Relaxed structures from a DFT study of Cl2 adsorbed on bare amorphous InGaZnO4

They can include metastable forms and reference structures, such as a clean host or a free molecule. Learned potentials proposed many of the starting structures, and made any amorphous part.

A slab (Cl2Ga12H6In12O51Zn12), relaxed in r2SCAN+rVV10 with the first 49 atoms held:
95
Lattice="10.829 0 0 0.3179 10.7511 0 0 0 28" pbc="T T F"
H 6.159 1.301 5.038
H 9.985 6.903 5
O 6.706 1.677 5.732
H 1.831 8.44 5.737
O 10.09 6.826 5.95
H 6.772 5.285 6.134
O 8.868 9.608 6.05
O 2.513 8.651 6.381
H 3.297 10.146 6.561
Zn 3.717 7.121 6.902
Zn 6.086 3.032 7.03
O 6.423 4.947 6.963
O 2.601 5.678 7.016
In 7.698 0.346 7.124
Zn 0.766 6.134 7.088
Ga 9.493 8.29 7.071
O 3.888 10.652 7.162
O 5.386 7.717 7.442
O 4.489 2.702 8.114
O 0.259 7.92 8.051
O 1.716 3.176 8.243
Zn 1.709 9.127 8.236
Ga 4.83 9.322 8.173
O 7.258 2.042 8.269
In 2.622 1.39 8.402
H 9.552 5.044 8.396
O 10.501 5.272 8.447
O 8.415 7.617 8.45
O 6.345 10.305 8.376
In 3.377 4.463 8.578
In 6.727 6.307 8.645
O 9.246 10.389 8.787
O 0.994 0.127 8.881
O 3.435 8.629 9.243
In 5.629 1.426 9.6
O 8.09 4.944 9.619
O 4.987 5.459 9.582
Ga 10.218 0.599 9.681
O 9.913 2.411 9.734
Zn 8.079 2.971 9.749
In 10.23 7.105 9.838
In 7.68 9.351 9.783
In 0.573 3.853 9.89
O 3.678 0.929 10.12
O 2.184 5.177 10.183
Zn 4.381 7.154 10.381
O 6.287 7.765 10.385
O 6.467 2.804 10.964
Zn 2.419 8.977 10.968
O 0.608 8.424 10.946
O 6.54 0.061 11.015
O 10.439 5.527 11.204
O 8.821 8.272 11.182
Zn 5.712 4.555 11.263
Ga 8.694 5.012 11.419
O 9.941 0.267 11.488
O 1.487 2.476 11.466
Ga 2.923 1.27 11.786
O 3.245 7.327 11.932
Ga 7.101 7.52 12.138
Ga 10.202 9.228 12.072
In 2.393 5.424 12.203
O 7.144 5.662 12.159
O 9.022 3.423 12.286
O 2.84 10.285 12.265
In 10.586 1.951 12.6
O 4.267 4.587 12.578
In 6.397 1.115 12.725
O 4.332 1.702 12.93
O 5.765 8.402 13.264
Zn 3.868 8.392 13.482
O 8.334 7.808 13.573
Ga 4.745 3.329 13.826
O 1.249 4.659 13.802
O 10.678 9.623 13.784
O 6.542 2.884 13.941
Zn 1.827 10.311 13.937
O 1.262 1.422 14.047
Ga 8.28 3.374 14.009
O 7.531 10.629 14.266
O 9.37 1.945 14.369
Ga 7.038 8.894 14.546
O 2.47 8.694 14.724
Zn 9.097 0.101 14.831
O 8.885 4.949 14.795
Ga 10.741 5.175 14.93
In 2.037 2.979 15.002
Ga 8.573 6.831 15.143
Zn 0.651 8.429 15.27
O 3.891 3.468 15.4
O 10.431 6.862 15.497
O 7.334 7.824 16
O 0.593 3.979 16.26
Cl 10.444 10.007 16.709
Cl 10.388 3.234 17.37

A slab (Cl2Ga12H6In12O51Zn12), relaxed in r2SCAN+rVV10 with the first 49 atoms held:
95
Lattice="10.829 0 0 0.3179 10.7511 0 0 0 28" pbc="T T F"
H 6.159 1.301 5.038
H 9.985 6.903 5
O 6.706 1.677 5.732
H 1.831 8.44 5.737
O 10.09 6.826 5.95
H 6.772 5.285 6.134
O 8.868 9.608 6.05
O 2.513 8.651 6.381
H 3.297 10.146 6.561
Zn 3.717 7.121 6.902
Zn 6.086 3.032 7.03
O 6.423 4.947 6.963
O 2.601 5.678 7.016
In 7.698 0.346 7.124
Zn 0.766 6.134 7.088
Ga 9.493 8.29 7.071
O 3.888 10.652 7.162
O 5.386 7.717 7.442
O 4.489 2.702 8.114
O 0.259 7.92 8.051
O 1.716 3.176 8.243
Zn 1.709 9.127 8.236
Ga 4.83 9.322 8.173
O 7.258 2.042 8.269
In 2.622 1.39 8.402
H 9.552 5.044 8.396
O 10.501 5.272 8.447
O 8.415 7.617 8.45
O 6.345 10.305 8.376
In 3.377 4.463 8.578
In 6.727 6.307 8.645
O 9.246 10.389 8.787
O 0.994 0.127 8.881
O 3.435 8.629 9.243
In 5.629 1.426 9.6
O 8.09 4.944 9.619
O 4.987 5.459 9.582
Ga 10.218 0.599 9.681
O 9.913 2.411 9.734
Zn 8.079 2.971 9.749
In 10.23 7.105 9.838
In 7.68 9.351 9.783
In 0.573 3.853 9.89
O 3.678 0.929 10.12
O 2.184 5.177 10.183
Zn 4.381 7.154 10.381
O 6.287 7.765 10.385
O 6.467 2.804 10.964
Zn 2.419 8.977 10.968
O 6.562 0.068 10.996
O 0.616 8.4 10.994
O 10.438 5.522 11.196
O 8.838 8.281 11.172
Zn 5.707 4.566 11.287
O 1.492 2.476 11.409
Ga 8.695 5.01 11.422
O 9.976 0.272 11.526
Ga 2.9 1.264 11.775
O 3.226 7.315 11.912
Ga 7.113 7.542 12.149
Ga 10.207 9.228 12.078
In 2.349 5.412 12.222
O 7.157 5.678 12.167
O 9.014 3.411 12.284
O 2.859 10.27 12.282
In 10.639 2.024 12.597
O 4.27 4.636 12.64
In 6.38 1.14 12.684
O 4.351 1.738 12.81
O 5.769 8.38 13.243
Zn 3.898 8.439 13.386
O 8.328 7.89 13.572
Ga 4.719 3.294 13.781
O 1.247 4.706 13.839
O 6.536 2.886 13.929
O 10.689 9.591 13.859
O 1.361 1.481 13.98
Ga 8.28 3.375 14.017
Zn 1.92 10.394 14.019
O 7.467 10.606 14.195
Zn 8.999 0.089 14.402
O 9.388 1.928 14.361
O 2.487 8.694 14.644
Ga 6.9 8.896 14.644
O 8.872 4.936 14.799
Zn 0.794 8.038 14.804
Ga 8.568 6.801 15.05
In 1.884 3.03 15.201
Ga 10.746 5.049 15.176
O 3.902 3.138 15.404
O 10.422 6.845 15.468
Cl 4.343 1.074 15.873
O 7.364 7.746 15.995
Cl 5.153 9.739 16.296
O 0.519 3.88 16.379

A slab (Cl2Ga12H6In12O51Zn12), relaxed in r2SCAN+rVV10 with the first 49 atoms held:
95
Lattice="10.829 0 0 0.3179 10.7511 0 0 0 28" pbc="T T F"
H 6.159 1.301 5.038
H 9.985 6.903 5
O 6.706 1.677 5.732
H 1.831 8.44 5.737
O 10.09 6.826 5.95
H 6.772 5.285 6.134
O 8.868 9.608 6.05
O 2.513 8.651 6.381
H 3.297 10.146 6.561
Zn 3.717 7.121 6.902
Zn 6.086 3.032 7.03
O 6.423 4.947 6.963
O 2.601 5.678 7.016
In 7.698 0.346 7.124
Zn 0.766 6.134 7.088
Ga 9.493 8.29 7.071
O 3.888 10.652 7.162
O 5.386 7.717 7.442
O 4.489 2.702 8.114
O 0.259 7.92 8.051
O 1.716 3.176 8.243
Zn 1.709 9.127 8.236
Ga 4.83 9.322 8.173
O 7.258 2.042 8.269
In 2.622 1.39 8.402
H 9.552 5.044 8.396
O 10.501 5.272 8.447
O 8.415 7.617 8.45
O 6.345 10.305 8.376
In 3.377 4.463 8.578
In 6.727 6.307 8.645
O 9.246 10.389 8.787
O 0.994 0.127 8.881
O 3.435 8.629 9.243
In 5.629 1.426 9.6
O 8.09 4.944 9.619
O 4.987 5.459 9.582
Ga 10.218 0.599 9.681
O 9.913 2.411 9.734
Zn 8.079 2.971 9.749
In 10.23 7.105 9.838
In 7.68 9.351 9.783
In 0.573 3.853 9.89
O 3.678 0.929 10.12
O 2.184 5.177 10.183
Zn 4.381 7.154 10.381
O 6.287 7.765 10.385
O 6.467 2.804 10.964
Zn 2.419 8.977 10.968
O 6.57 0.066 11.006
O 0.61 8.412 10.973
O 10.428 5.527 11.191
O 8.831 8.295 11.191
Zn 5.684 4.548 11.303
O 1.505 2.507 11.429
Ga 8.694 4.998 11.42
O 9.989 0.301 11.537
Ga 2.903 1.278 11.776
O 3.219 7.295 11.92
Ga 7.113 7.517 12.106
Ga 10.23 9.258 12.064
In 2.348 5.368 12.229
O 7.151 5.665 12.166
O 9.019 3.417 12.302
O 2.767 10.309 12.253
In 10.669 2.063 12.647
O 4.25 4.568 12.623
In 6.365 1.159 12.677
O 4.333 1.68 12.874
O 5.752 8.4 13.19
Zn 3.875 8.342 13.437
O 8.313 7.845 13.572
O 1.158 4.673 13.785
O 6.519 2.878 13.918
Ga 4.675 3.267 13.856
O 10.651 9.577 13.867
Ga 8.254 3.369 14.02
Zn 1.881 10.438 13.999
O 1.334 1.523 14.065
O 7.42 10.613 14.26
Zn 8.983 0.098 14.403
O 9.353 1.926 14.373
Ga 6.961 8.865 14.508
O 2.477 8.762 14.65
O 8.833 4.926 14.828
Zn 0.808 8.042 14.854
Ga 8.523 6.76 15.06
Ga 10.73 5.059 15.154
In 1.948 3.105 15.266
O 3.911 3.199 15.45
O 10.375 6.863 15.467
O 7.215 7.718 15.931
Cl 4.893 6.822 16.129
O 0.51 3.936 16.388
Cl 2.959 6.161 16.446

A slab (Cl2Ga12H6In12O51Zn12), relaxed in r2SCAN+rVV10 with the first 49 atoms held:
95
Lattice="10.829 0 0 0.3179 10.7511 0 0 0 28" pbc="T T F"
H 6.159 1.301 5.038
H 9.985 6.903 5
O 6.706 1.677 5.732
H 1.831 8.44 5.737
O 10.09 6.826 5.95
H 6.772 5.285 6.134
O 8.868 9.608 6.05
O 2.513 8.651 6.381
H 3.297 10.146 6.561
Zn 3.717 7.121 6.902
Zn 6.086 3.032 7.03
O 6.423 4.947 6.963
O 2.601 5.678 7.016
In 7.698 0.346 7.124
Zn 0.766 6.134 7.088
Ga 9.493 8.29 7.071
O 3.888 10.652 7.162
O 5.386 7.717 7.442
O 4.489 2.702 8.114
O 0.259 7.92 8.051
O 1.716 3.176 8.243
Zn 1.709 9.127 8.236
Ga 4.83 9.322 8.173
O 7.258 2.042 8.269
In 2.622 1.39 8.402
H 9.552 5.044 8.396
O 10.501 5.272 8.447
O 8.415 7.617 8.45
O 6.345 10.305 8.376
In 3.377 4.463 8.578
In 6.727 6.307 8.645
O 9.246 10.389 8.787
O 0.994 0.127 8.881
O 3.435 8.629 9.243
In 5.629 1.426 9.6
O 8.09 4.944 9.619
O 4.987 5.459 9.582
Ga 10.218 0.599 9.681
O 9.913 2.411 9.734
Zn 8.079 2.971 9.749
In 10.23 7.105 9.838
In 7.68 9.351 9.783
In 0.573 3.853 9.89
O 3.678 0.929 10.12
O 2.184 5.177 10.183
Zn 4.381 7.154 10.381
O 6.287 7.765 10.385
O 6.467 2.804 10.964
Zn 2.419 8.977 10.968
O 6.559 0.061 11.005
O 0.601 8.439 10.954
O 10.429 5.537 11.195
O 8.816 8.3 11.219
Zn 5.69 4.548 11.289
O 1.514 2.453 11.398
Ga 8.697 4.999 11.414
O 9.991 0.301 11.518
Ga 2.934 1.254 11.811
O 3.24 7.307 11.922
Ga 7.11 7.504 12.1
Ga 10.226 9.277 12.076
In 2.377 5.379 12.231
O 7.154 5.661 12.165
O 9.02 3.417 12.281
O 2.894 10.238 12.301
In 10.672 2.033 12.621
O 4.266 4.557 12.604
In 6.455 1.185 12.671
O 4.387 1.664 12.887
O 5.791 8.382 13.264
Zn 3.876 8.497 13.354
O 8.316 7.788 13.592
Ga 4.703 3.265 13.846
O 1.217 4.657 13.793
O 10.698 9.573 13.843
O 6.55 2.898 13.931
O 1.423 1.489 13.974
Ga 8.292 3.369 14.015
Zn 1.881 10.394 14.025
O 7.598 10.658 14.203
O 9.424 1.967 14.348
Ga 7.078 8.954 14.443
O 2.533 8.736 14.705
Zn 9.173 0.144 14.803
O 8.868 4.915 14.854
Zn 0.807 8.116 14.901
Ga 8.655 6.744 15.038
In 1.971 3.026 15.242
Ga 10.791 4.996 15.163
O 3.918 3.311 15.434
O 10.47 6.804 15.456
O 7.431 7.865 16.025
O 0.524 3.828 16.372
Cl 8.796 9.093 16.705
Cl 10.566 10.648 16.936
